Relaxed structures: NaCrHfTe4

In NaCrHfTe4, the spins of the Cr atoms were started parallel, alternating in sign from one plane of Cr to the next, or absent. Indices refer to the conventional cell of the ordered crystal (Cm). The atoms, the lattice and the sizes of the moments relaxed in each state.

NaCrHfTe4 (Cm), spins ferromagnetic, relaxed in r2SCAN:
{"group": "Cm", "cell": {"a": 15.771, "b": 4.059, "c": 6.917, "beta": 96.81}, "sites": [["Cr", "2a", 0.2478, 0, 0.1375], ["Hf", "2a", 0.2467, 0.5, 0.6094], ["Na", "2a", 0.4994, 0.5, 0.0192], ["Te", "2a", 0.1369, 0, 0.4281], ["Te", "2a", 0.1503, 0.5, 0.9465], ["Te", "2a", 0.3488, 0, 0.833], ["Te", "2a", 0.3532, 0.5, 0.3127]]}

NaCrHfTe4 (Cm), spins ferromagnetic, relaxed in PBEsol:
{"group": "Cm", "cell": {"a": 15.763, "b": 3.971, "c": 6.698, "beta": 98.26}, "sites": [["Cr", "2a", 0.2521, 0.5, 0.8466], ["Hf", "2a", 0.2536, 0, 0.4022], ["Na", "2a", 0.0003, 0, 0.0052], ["Te", "2a", 0.1416, 0, 0.6801], ["Te", "2a", 0.1554, 0.5, 0.1527], ["Te", "2a", 0.3455, 0, 0.0508], ["Te", "2a", 0.3684, 0.5, 0.576]]}

NaCrHfTe4 (Cm), spins alternating (001) planes, relaxed in r2SCAN:
{"group": "Cm", "cell": {"a": 15.781, "b": 4.062, "c": 6.911, "beta": 96.73}, "sites": [["Cr", "2a", 0.2522, 0.5, 0.864], ["Hf", "2a", 0.2533, 0, 0.3891], ["Na", "2a", 0.0006, 0, 0.9792], ["Te", "2a", 0.1474, 0, 0.6882], ["Te", "2a", 0.1505, 0.5, 0.168], ["Te", "2a", 0.3502, 0, 0.0534], ["Te", "2a", 0.3626, 0.5, 0.5716]]}

NaCrHfTe4 (Cm), spins alternating (001) planes, relaxed in PBEsol:
{"group": "Cm", "cell": {"a": 15.82, "b": 3.972, "c": 6.679, "beta": 98.08}, "sites": [["Cr", "2a", 0.2476, 0, 0.1495], ["Hf", "2a", 0.2467, 0.5, 0.6009], ["Na", "2a", 0.4998, 0.5, 0.9993], ["Te", "2a", 0.133, 0, 0.4243], ["Te", "2a", 0.1532, 0.5, 0.9495], ["Te", "2a", 0.3461, 0, 0.8456], ["Te", "2a", 0.3568, 0.5, 0.3173]]}

NaCrHfTe4 (Cm), spins alternating (010) planes, relaxed in r2SCAN:
{"group": "Cm", "cell": {"a": 15.773, "b": 4.058, "c": 6.917, "beta": 96.91}, "sites": [["Cr", "2a", 0.2522, 0.5, 0.8624], ["Hf", "2a", 0.2534, 0, 0.3907], ["Na", "2a", 0.0007, 0, 0.9809], ["Te", "2a", 0.1467, 0, 0.6867], ["Te", "2a", 0.1512, 0.5, 0.1666], ["Te", "2a", 0.3497, 0, 0.0538], ["Te", "2a", 0.3631, 0.5, 0.5724]]}

NaCrHfTe4 (Cm), spins alternating (010) planes, relaxed in PBEsol:
{"group": "Cm", "cell": {"a": 15.769, "b": 3.969, "c": 6.698, "beta": 98.36}, "sites": [["Cr", "2a", 0.252, 0.5, 0.8463], ["Hf", "2a", 0.2536, 0, 0.4022], ["Na", "2a", 0.0002, 0, 0.0054], ["Te", "2a", 0.1416, 0, 0.6795], ["Te", "2a", 0.1554, 0.5, 0.1523], ["Te", "2a", 0.3455, 0, 0.0511], ["Te", "2a", 0.3684, 0.5, 0.5767]]}

NaCrHfTe4 (started in Cm), spins alternating (110) planes, relaxed in r2SCAN:
14
Lattice="-6.9159 -0.0914 0.023 -0.0001 -1.9817 -7.8456 1.0267 -8.0972 -0.0421" pbc="T T T"
Te -2.675 -4.114 -7.307
Cr -0.43 -5.762 -6.891
Te -5.04 -7.37 -6.485
Te -6.231 -3.842 -5.29
Hf -3.718 -5.294 -4.923
Te -1.44 -6.882 -4.522
Na 0.877 -9.077 -3.968
Te -2.675 -3.123 -3.385
Cr -0.43 -4.771 -2.968
Te -5.04 -6.379 -2.563
Te -6.231 -2.851 -1.367
Hf -3.718 -4.303 -1
Te -1.44 -5.891 -0.599
Na 0.877 -8.087 -0.045

NaCrHfTe4 (started in Cm), spins alternating (110) planes, relaxed in PBEsol:
14
Lattice="-6.6942 -0.0029 0.001 0.0003 -1.9318 -7.6423 1.0974 -8.0975 0.0105" pbc="T T T"
Te -2.541 -3.954 -7.133
Cr -0.461 -5.71 -6.689
Te -4.91 -7.194 -6.315
Te -6.01 -3.78 -5.143
Hf -3.471 -5.204 -4.784
Te -1.359 -6.903 -4.355
Na -5.587 -9.059 -3.812
Te -2.542 -2.988 -3.312
Cr -0.462 -4.744 -2.867
Te -4.91 -6.228 -2.494
Te -6.011 -2.814 -1.322
Hf -3.471 -4.238 -0.963
Te -1.359 -5.937 -0.534
Na -5.587 -8.093 0.009

NaCrHfTe4 (Cm), no spin, relaxed in r2SCAN:
{"group": "Cm", "cell": {"a": 16.552, "b": 3.811, "c": 6.731, "beta": 110.44}, "sites": [["Cr", "2a", 0.2496, 0.5, 0.8028], ["Hf", "2a", 0.2547, 0, 0.3884], ["Na", "2a", 0.0036, 0, 0.1163], ["Te", "2a", 0.1378, 0, 0.6071], ["Te", "2a", 0.1523, 0.5, 0.0814], ["Te", "2a", 0.345, 0, 0.0836], ["Te", "2a", 0.3739, 0.5, 0.6338]]}

NaCrHfTe4 (Cm), no spin, relaxed in PBEsol:
{"group": "Cm", "cell": {"a": 16.455, "b": 3.597, "c": 6.596, "beta": 108.32}, "sites": [["Cr", "2a", 0.2524, 0, 0.2155], ["Hf", "2a", 0.2445, 0.5, 0.5909], ["Na", "2a", 0.4947, 0.5, 0.8842], ["Te", "2a", 0.1196, 0, 0.3619], ["Te", "2a", 0.1599, 0.5, 0.923], ["Te", "2a", 0.3412, 0, 0.921], ["Te", "2a", 0.3708, 0.5, 0.39]]}
